Relaxed structures: P63/mmc Ti3AlC2(0001) on P6/mmm FeSn(0001)

3 cells of Ti3AlC2(0001) on 1 of FeSn(0001), with [10-10] along [11-20]; the film is strained by −0.4% and −0.4% in the plane and +0.3% along its normal. The learned potential PET-MAD placed the film on the substrate, for up to three pairs of terminations. DFT then relaxed up to 6 Å on each side of the interface, with the rest of the substrate held and the rest of the film rigid, and the same atoms of each slab alone.

The interface (6 Al, 12 C, 9 Fe, 9 Sn and 18 Ti atoms), relaxed in r2SCAN+rVV10:
54
Lattice="5.2901 0 0 -2.645 4.5813 0 0 0 43.2" pbc="T T F"
Sn 2.645 1.527 6.651
Sn 0 3.054 6.651
Sn 0 0 8.891
Fe 2.645 0 8.891
Fe -1.323 2.291 8.891
Fe 1.323 2.291 8.891
Sn 2.645 1.527 11.131
Sn 0 3.054 11.131
Sn 0 0 13.371
Fe 2.645 0 13.371
Fe -1.323 2.291 13.371
Fe 1.323 2.291 13.371
Sn 2.642 1.529 15.609
Sn 0.001 3.053 15.609
Sn -0.002 0.011 17.884
Fe 2.615 0.001 17.856
Fe -1.312 2.273 17.86
Fe 1.34 2.323 17.862
Ti 3.524 0.029 20.248
Ti 0.865 1.548 20.249
Ti -1.779 3.088 20.25
C 1.763 0.03 21.327
C -0.897 1.566 21.328
C 1.748 3.075 21.326
Ti -0.011 0.031 22.623
Ti 2.634 1.557 22.618
Ti -0.011 3.085 22.618
C 3.518 0.03 23.909
C 0.869 1.555 23.909
C -1.776 3.087 23.909
Ti 1.754 0.033 24.989
Ti -0.891 1.56 24.989
Ti 1.754 3.088 24.989
Al -0.005 0.038 27.275
Al 2.64 1.565 27.275
Al -0.005 3.092 27.275
Ti 1.758 0.041 29.561
Ti -0.887 1.568 29.561
Ti 1.757 3.095 29.561
C 3.521 0.041 30.645
C 0.876 1.568 30.645
C -1.769 3.095 30.645
Ti -0.006 0.041 31.937
Ti 2.639 1.568 31.937
Ti -0.006 3.095 31.937
C 1.758 0.04 33.22
C -0.887 1.567 33.22
C 1.758 3.094 33.22
Ti 3.521 0.041 34.312
Ti 0.876 1.568 34.312
Ti -1.769 3.095 34.312
Al 0.002 0.044 36.555
Al 2.647 1.571 36.555
Al 0.002 3.098 36.555

The strained slab of P63/mmc Ti3AlC2(0001) alone (6 Al, 12 C and 18 Ti atoms), relaxed in r2SCAN+rVV10:
36
Lattice="5.2901 0 0 -2.645 4.5813 0 0 0 30.24" pbc="T T F"
Ti 3.51 0.029 6.986
Ti 0.865 1.556 6.986
Ti -1.78 3.083 6.986
C 1.748 0.032 8.019
C -0.896 1.559 8.02
C 1.748 3.086 8.019
Ti -0.015 0.031 9.345
Ti 2.63 1.558 9.345
Ti -0.015 3.085 9.345
C 3.511 0.03 10.626
C 0.866 1.557 10.626
C -1.779 3.084 10.626
Ti 1.749 0.033 11.703
Ti -0.896 1.56 11.703
Ti 1.749 3.087 11.703
Al -0.01 0.038 13.988
Al 2.635 1.565 13.988
Al -0.01 3.092 13.988
Ti 1.753 0.041 16.275
Ti -0.892 1.568 16.275
Ti 1.753 3.095 16.275
C 3.517 0.04 17.358
C 0.872 1.567 17.358
C -1.774 3.095 17.358
Ti -0.011 0.041 18.651
Ti 2.634 1.568 18.651
Ti -0.011 3.095 18.651
C 1.754 0.039 19.934
C -0.891 1.566 19.934
C 1.754 3.093 19.934
Ti 3.517 0.04 21.026
Ti 0.872 1.567 21.026
Ti -1.773 3.094 21.026
Al -0.003 0.044 23.269
Al 2.642 1.571 23.269
Al -0.003 3.098 23.269

The interface (6 Al, 12 C, 9 Fe, 9 Sn and 18 Ti atoms), relaxed in r2SCAN+rVV10:
54
Lattice="5.2901 0 0 -2.645 4.5813 0 0 0 43.2" pbc="T T F"
Sn 2.645 1.527 6.745
Sn 0 3.054 6.745
Sn 0 0 8.985
Fe 2.645 0 8.985
Fe -1.323 2.291 8.985
Fe 1.323 2.291 8.985
Sn 2.645 1.527 11.225
Sn 0 3.054 11.225
Sn 0 0 13.465
Fe 2.645 0 13.465
Fe -1.323 2.291 13.465
Fe 1.323 2.291 13.465
Sn 2.664 1.539 15.711
Sn 0.03 3.079 15.704
Sn 5.267 0.021 17.567
Fe 2.65 0.075 18.035
Fe 1.412 2.279 18.017
Fe -1.228 2.393 17.961
Al 1.054 0.525 20.133
Al 3.572 1.383 20.144
Al 0.397 3.218 20.119
Ti 2.582 3.207 22.349
Ti 2.586 0.147 22.434
Ti -0.065 1.678 22.417
C 4.355 0.138 23.482
C 1.707 1.69 23.481
C -0.96 3.201 23.482
Ti 0.819 0.149 24.769
Ti 3.464 1.681 24.77
Ti 0.824 3.203 24.77
C 2.584 0.151 26.06
C -0.061 1.678 26.06
C 2.584 3.205 26.06
Ti 4.348 0.152 27.143
Ti 1.703 1.679 27.143
Ti -0.942 3.206 27.143
Al 0.821 0.148 29.43
Al 3.466 1.675 29.43
Al 0.821 3.202 29.43
Ti 4.345 0.145 31.716
Ti 1.7 1.672 31.716
Ti -0.945 3.199 31.716
C 2.583 0.145 32.793
C -0.062 1.673 32.793
C 2.583 3.2 32.793
Ti 0.817 0.147 34.076
Ti 3.462 1.674 34.076
Ti 0.817 3.201 34.076
C 4.344 0.144 35.392
C 1.699 1.671 35.392
C -0.946 3.198 35.392
Ti 2.581 0.144 36.447
Ti -0.064 1.672 36.447
Ti 2.581 3.199 36.447

The strained slab of P63/mmc Ti3AlC2(0001) alone (6 Al, 12 C and 18 Ti atoms), relaxed in r2SCAN+rVV10:
36
Lattice="5.2901 0 0 -2.645 4.5813 0 0 0 30.24" pbc="T T F"
Al 0.842 0.172 6.972
Al 3.485 1.698 6.972
Al 0.84 3.228 6.971
Ti 2.596 0.173 9.214
Ti -0.049 1.7 9.213
Ti 2.596 3.227 9.214
C 4.361 0.172 10.306
C 1.715 1.699 10.306
C -0.93 3.226 10.306
Ti 0.833 0.174 11.589
Ti 3.48 1.701 11.589
Ti 0.834 3.228 11.589
C 2.598 0.172 12.882
C -0.047 1.699 12.882
C 2.598 3.226 12.882
Ti 4.362 0.173 13.965
Ti 1.717 1.7 13.965
Ti -0.928 3.227 13.965
Al 0.835 0.169 16.252
Al 3.48 1.696 16.252
Al 0.835 3.223 16.252
Ti 4.359 0.166 18.538
Ti 1.714 1.693 18.538
Ti -0.931 3.22 18.538
C 2.596 0.167 19.615
C -0.049 1.694 19.615
C 2.596 3.221 19.615
Ti 0.831 0.168 20.898
Ti 3.476 1.695 20.898
Ti 0.831 3.222 20.898
C 4.358 0.165 22.215
C 1.713 1.692 22.215
C -0.932 3.219 22.215
Ti 2.595 0.166 23.269
Ti -0.05 1.693 23.269
Ti 2.595 3.22 23.269
